Relaxed structures from a DFT study of CO adsorbed on 4H-SiC(0001), with one OH on each top Si atom

They can include metastable forms and reference structures, such as a clean host or a free molecule. Learned potentials proposed many of the starting structures, and made any amorphous part.

A slab (C49H24O13Si48), relaxed in r2SCAN+rVV10 with the first 36 atoms held:
134
Lattice="10.6518 0 0 -5.3259 9.2248 0 0 0 28" pbc="T T F"
H 0 0 5
H 5.326 0 5
H 2.663 1.538 5
H 7.989 1.538 5
H 0 3.075 5
H 5.326 3.075 5
H -2.663 4.613 5
H 2.663 4.613 5
H 0 6.15 5
H 5.326 6.15 5
H -2.663 7.688 5
H 2.663 7.688 5
C 0 0 6.098
C 5.326 0 6.098
C 2.663 1.537 6.098
C 7.989 1.537 6.098
C 0 3.075 6.098
C 5.326 3.075 6.098
C -2.663 4.612 6.098
C 2.663 4.612 6.098
C 0 6.15 6.098
C 5.326 6.15 6.098
C -2.663 7.687 6.098
C 2.663 7.687 6.098
Si 3.551 0 6.729
Si 8.877 0 6.729
Si 0.888 1.537 6.729
Si 6.213 1.537 6.729
Si -1.775 3.075 6.729
Si 3.551 3.075 6.729
Si 0.888 4.612 6.729
Si 6.213 4.612 6.729
Si -1.775 6.15 6.729
Si 3.551 6.15 6.729
Si -4.438 7.687 6.729
Si 0.888 7.687 6.729
C 3.551 0.001 8.617
C 8.877 0.001 8.617
C 0.888 1.536 8.617
C 6.214 1.536 8.617
C -1.775 3.076 8.617
C 3.551 3.076 8.617
C 0.888 4.611 8.617
C 6.214 4.611 8.617
C -1.775 6.151 8.617
C 3.551 6.151 8.617
C -4.438 7.686 8.617
C 0.888 7.686 8.617
Si 2.663 1.539 9.247
Si 7.989 1.539 9.245
Si 0.001 3.073 9.246
Si 5.326 3.073 9.246
Si -2.663 4.614 9.246
Si 2.663 4.614 9.247
Si 0 6.148 9.246
Si 5.326 6.148 9.246
Si -2.663 7.689 9.246
Si 2.663 7.689 9.246
Si -5.325 9.223 9.246
Si 0 9.223 9.246
C 2.663 1.542 11.13
C 7.989 1.542 11.128
C 0.001 3.07 11.13
C 5.326 3.07 11.129
C -2.663 4.617 11.128
C 2.663 4.616 11.13
C 0 6.146 11.129
C 5.326 6.145 11.13
C -2.663 7.692 11.13
C 2.664 7.692 11.129
C 0 9.22 11.129
C 5.327 9.22 11.129
Si 1.776 0.007 11.765
Si 7.102 0.006 11.763
Si 4.439 1.531 11.763
Si 9.764 1.53 11.763
Si 1.776 3.081 11.767
Si 7.102 3.082 11.763
Si -0.888 4.606 11.763
Si 4.439 4.605 11.765
Si -3.55 6.156 11.764
Si 1.776 6.156 11.763
Si -0.887 7.681 11.764
Si 4.439 7.681 11.764
C 1.781 0.017 13.657
C 7.107 0.017 13.654
C 4.445 1.52 13.653
C 9.769 1.519 13.654
C 1.781 3.091 13.662
C 7.107 3.092 13.655
C -0.882 4.596 13.654
C 4.444 4.595 13.657
C -3.545 6.167 13.655
C 1.781 6.167 13.654
C -0.882 7.67 13.656
C 4.444 7.67 13.656
Si 2.678 1.556 14.268
Si 8.001 1.557 14.262
Si 0.009 3.055 14.265
Si 5.339 3.054 14.264
Si -2.65 4.632 14.264
Si 2.675 4.633 14.266
Si 0.013 6.13 14.263
Si 5.339 6.13 14.265
Si -2.651 7.706 14.266
Si 2.675 7.707 14.264
Si -5.313 9.205 14.265
Si 0.013 9.205 14.264
O 2.819 1.616 15.912
O 8.103 1.633 15.912
O 0.083 2.981 15.913
O 5.439 2.975 15.913
O -2.549 4.708 15.913
O 2.766 4.724 15.916
O 0.125 6.052 15.912
O 5.442 6.053 15.913
O -2.548 7.777 15.914
O 2.775 7.783 15.913
O -5.209 9.131 15.913
O 0.121 9.129 15.912
H 7.305 2.003 16.321
H -0.718 2.596 16.304
H 4.648 2.583 16.317
H 7.307 5.082 16.322
H 1.984 5.151 16.302
H -0.666 5.679 16.331
H 4.645 5.683 16.324
H -3.347 8.141 16.327
H 1.978 8.157 16.321
H -0.68 8.774 16.327
H 4.646 8.765 16.327
H 2.04 1.936 16.391
C 1.567 3.258 18.471
O 1.187 4.272 18.783

A slab (C49H24O13Si48), relaxed in r2SCAN+rVV10 with the first 36 atoms held:
134
Lattice="10.6518 0 0 -5.3259 9.2248 0 0 0 28" pbc="T T F"
H 0 0 5
H 5.326 0 5
H 2.663 1.538 5
H 7.989 1.538 5
H 0 3.075 5
H 5.326 3.075 5
H -2.663 4.613 5
H 2.663 4.613 5
H 0 6.15 5
H 5.326 6.15 5
H -2.663 7.688 5
H 2.663 7.688 5
C 0 0 6.098
C 5.326 0 6.098
C 2.663 1.537 6.098
C 7.989 1.537 6.098
C 0 3.075 6.098
C 5.326 3.075 6.098
C -2.663 4.612 6.098
C 2.663 4.612 6.098
C 0 6.15 6.098
C 5.326 6.15 6.098
C -2.663 7.687 6.098
C 2.663 7.687 6.098
Si 3.551 0 6.729
Si 8.877 0 6.729
Si 0.888 1.537 6.729
Si 6.213 1.537 6.729
Si -1.775 3.075 6.729
Si 3.551 3.075 6.729
Si 0.888 4.612 6.729
Si 6.213 4.612 6.729
Si -1.775 6.15 6.729
Si 3.551 6.15 6.729
Si -4.438 7.687 6.729
Si 0.888 7.687 6.729
C 3.551 0.001 8.617
C 8.877 0.001 8.616
C 0.888 1.537 8.617
C 6.214 1.536 8.617
C -1.775 3.076 8.617
C 3.551 3.076 8.616
C 0.888 4.611 8.617
C 6.214 4.611 8.617
C -1.775 6.151 8.617
C 3.551 6.151 8.616
C -4.438 7.686 8.617
C 0.888 7.686 8.617
Si 2.663 1.539 9.246
Si 7.989 1.539 9.245
Si 0 3.074 9.247
Si 5.326 3.073 9.245
Si -2.662 4.614 9.246
Si 2.663 4.614 9.245
Si 0 6.148 9.246
Si 5.326 6.148 9.245
Si -2.662 7.689 9.246
Si 2.663 7.689 9.245
Si -5.326 9.223 9.246
Si 0 9.223 9.246
C 2.663 1.542 11.129
C 7.99 1.541 11.128
C 0 3.071 11.131
C 5.326 3.07 11.127
C -2.662 4.617 11.13
C 2.663 4.616 11.128
C 0 6.145 11.13
C 5.326 6.145 11.128
C -2.662 7.692 11.129
C 2.663 7.692 11.128
C 0 9.22 11.129
C 5.326 9.22 11.129
Si 1.776 0.006 11.763
Si 7.101 0.006 11.764
Si 4.438 1.531 11.763
Si 9.764 1.531 11.764
Si 1.775 3.082 11.764
Si 7.101 3.08 11.761
Si -0.888 4.607 11.768
Si 4.439 4.606 11.762
Si -3.551 6.156 11.763
Si 1.776 6.156 11.762
Si -0.887 7.68 11.765
Si 4.439 7.681 11.762
C 1.781 0.017 13.655
C 7.107 0.016 13.655
C 4.443 1.521 13.654
C 9.77 1.521 13.656
C 1.781 3.092 13.656
C 7.106 3.09 13.65
C -0.883 4.597 13.664
C 4.445 4.595 13.652
C -3.545 6.167 13.653
C 1.783 6.166 13.651
C -0.882 7.67 13.658
C 4.444 7.671 13.653
Si 2.675 1.558 14.264
Si 8.001 1.557 14.264
Si 0.013 3.056 14.268
Si 5.339 3.055 14.261
Si -2.655 4.63 14.264
Si 2.677 4.633 14.263
Si 0.016 6.132 14.268
Si 5.338 6.13 14.261
Si -2.651 7.706 14.262
Si 2.676 7.706 14.263
Si -5.313 9.205 14.264
Si 0.012 9.207 14.264
O 2.778 1.634 15.912
O 8.104 1.635 15.912
O 0.119 2.978 15.916
O 5.441 2.982 15.91
O -2.591 4.696 15.912
O 2.782 4.71 15.911
O 0.171 6.077 15.91
O 5.44 6.051 15.911
O -2.555 7.786 15.913
O 2.788 7.783 15.91
O -5.207 9.124 15.912
O 0.113 9.139 15.914
H 1.981 2.005 16.322
H 7.305 2.003 16.321
H -0.683 2.62 16.328
H 4.641 2.617 16.32
H 7.232 5.031 16.294
H 1.986 5.088 16.318
H 4.638 5.691 16.32
H 1.983 8.128 16.328
H -3.359 8.155 16.313
H -0.691 8.788 16.326
H 4.646 8.758 16.323
H -0.611 5.811 16.414
C -1.894 6.143 18.444
O -2.944 6.228 18.844

A slab (C49H24O13Si48), relaxed in r2SCAN+rVV10 with the first 36 atoms held:
134
Lattice="10.6518 0 0 -5.3259 9.2248 0 0 0 28" pbc="T T F"
H 0 0 5
H 5.326 0 5
H 2.663 1.538 5
H 7.989 1.538 5
H 0 3.075 5
H 5.326 3.075 5
H -2.663 4.613 5
H 2.663 4.613 5
H 0 6.15 5
H 5.326 6.15 5
H -2.663 7.688 5
H 2.663 7.688 5
C 0 0 6.098
C 5.326 0 6.098
C 2.663 1.537 6.098
C 7.989 1.537 6.098
C 0 3.075 6.098
C 5.326 3.075 6.098
C -2.663 4.612 6.098
C 2.663 4.612 6.098
C 0 6.15 6.098
C 5.326 6.15 6.098
C -2.663 7.687 6.098
C 2.663 7.687 6.098
Si 3.551 0 6.729
Si 8.877 0 6.729
Si 0.888 1.537 6.729
Si 6.213 1.537 6.729
Si -1.775 3.075 6.729
Si 3.551 3.075 6.729
Si 0.888 4.612 6.729
Si 6.213 4.612 6.729
Si -1.775 6.15 6.729
Si 3.551 6.15 6.729
Si -4.438 7.687 6.729
Si 0.888 7.687 6.729
C 3.551 0.001 8.616
C 8.877 0.001 8.617
C 0.888 1.536 8.617
C 6.214 1.536 8.617
C -1.775 3.076 8.617
C 3.551 3.076 8.617
C 0.888 4.611 8.617
C 6.214 4.611 8.617
C -1.775 6.151 8.617
C 3.551 6.151 8.617
C -4.438 7.686 8.617
C 0.888 7.686 8.617
Si 2.663 1.539 9.246
Si 7.99 1.539 9.246
Si 0 3.073 9.247
Si 5.326 3.073 9.246
Si -2.663 4.614 9.246
Si 2.663 4.614 9.246
Si 0 6.148 9.246
Si 5.326 6.148 9.246
Si -2.663 7.689 9.246
Si 2.664 7.688 9.246
Si -5.326 9.223 9.247
Si 0 9.223 9.245
C 2.663 1.541 11.128
C 7.99 1.542 11.13
C 0 3.07 11.131
C 5.326 3.07 11.128
C -2.662 4.617 11.129
C 2.664 4.617 11.129
C 0 6.145 11.13
C 5.326 6.146 11.129
C -2.663 7.692 11.129
C 2.664 7.691 11.129
C 0 9.22 11.128
C 5.326 9.221 11.131
Si 1.776 0.007 11.765
Si 7.101 0.005 11.762
Si 4.439 1.531 11.762
Si 9.764 1.532 11.768
Si 1.776 3.081 11.763
Si 7.101 3.082 11.763
Si -0.887 4.606 11.766
Si 4.439 4.606 11.763
Si -3.55 6.156 11.764
Si 1.776 6.156 11.764
Si -0.888 7.681 11.763
Si 4.439 7.681 11.765
C 1.781 0.017 13.656
C 7.106 0.015 13.651
C 4.445 1.52 13.653
C 9.769 1.522 13.665
C 1.783 3.091 13.652
C 7.107 3.092 13.654
C -0.882 4.595 13.659
C 4.444 4.596 13.654
C -3.545 6.167 13.655
C 1.781 6.166 13.656
C -0.883 7.671 13.654
C 4.444 7.671 13.657
Si 2.677 1.557 14.264
Si 7.997 1.555 14.265
Si 0.016 3.057 14.269
Si 5.338 3.055 14.262
Si -2.651 4.632 14.263
Si 2.676 4.631 14.264
Si 0.013 6.132 14.265
Si 5.339 6.13 14.264
Si -2.651 7.707 14.264
Si 2.675 7.707 14.265
Si -5.313 9.206 14.269
Si 0.013 9.205 14.262
O 2.782 1.635 15.912
O 8.06 1.621 15.914
O 0.172 3.002 15.911
O 5.44 2.976 15.912
O -2.554 4.713 15.914
O 2.788 4.708 15.911
O 5.445 6.05 15.913
O 0.113 6.065 15.915
O -2.548 7.784 15.913
O 2.778 7.785 15.913
O -5.207 9.127 15.916
O 0.115 9.132 15.911
H 1.987 2.014 16.319
H 7.232 1.958 16.294
H 4.638 2.615 16.322
H 1.983 5.053 16.329
H 7.294 5.083 16.315
H -0.691 5.715 16.327
H 4.646 5.682 16.324
H -3.345 8.156 16.323
H 1.98 8.153 16.323
H -0.685 8.766 16.321
H 4.644 8.768 16.329
H -0.61 2.735 16.415
C 8.77 3.058 18.439
O 7.729 3.155 18.857
